Relaxed structures from a DFT study of Ir2Zn11 (I-43m)

They can include metastable forms and reference structures, such as a clean host or a free molecule. Learned potentials proposed many of the starting structures, and made any amorphous part.

A crystal (Ir2Zn11), relaxed in rev-vdW-DF2:
{"group": "I-43m", "cell": {"a": 9.094}, "sites": [["Ir", "8c", 0.1732, 0.1732, 0.8268], ["Zn", "8c", 0.1056, 0.1056, 0.1056], ["Zn", "12e", 0, 0, 0.3575], ["Zn", "24g", 0.0426, 0.3078, 0.3078]]}
